Relaxed crystal structures

MgTi2N3 (P-3m1), relaxed in r2SCAN:
{"group": "P-3m1", "cell": {"a": 2.996, "c": 7.448}, "sites": [["Mg", "1a", 0, 0, 0], ["Ti", "2d", "1/3", "2/3", 0.3333], ["N", "2d", "1/3", "2/3", 0.8197], ["N", "1b", 0, 0, 0.5]]}
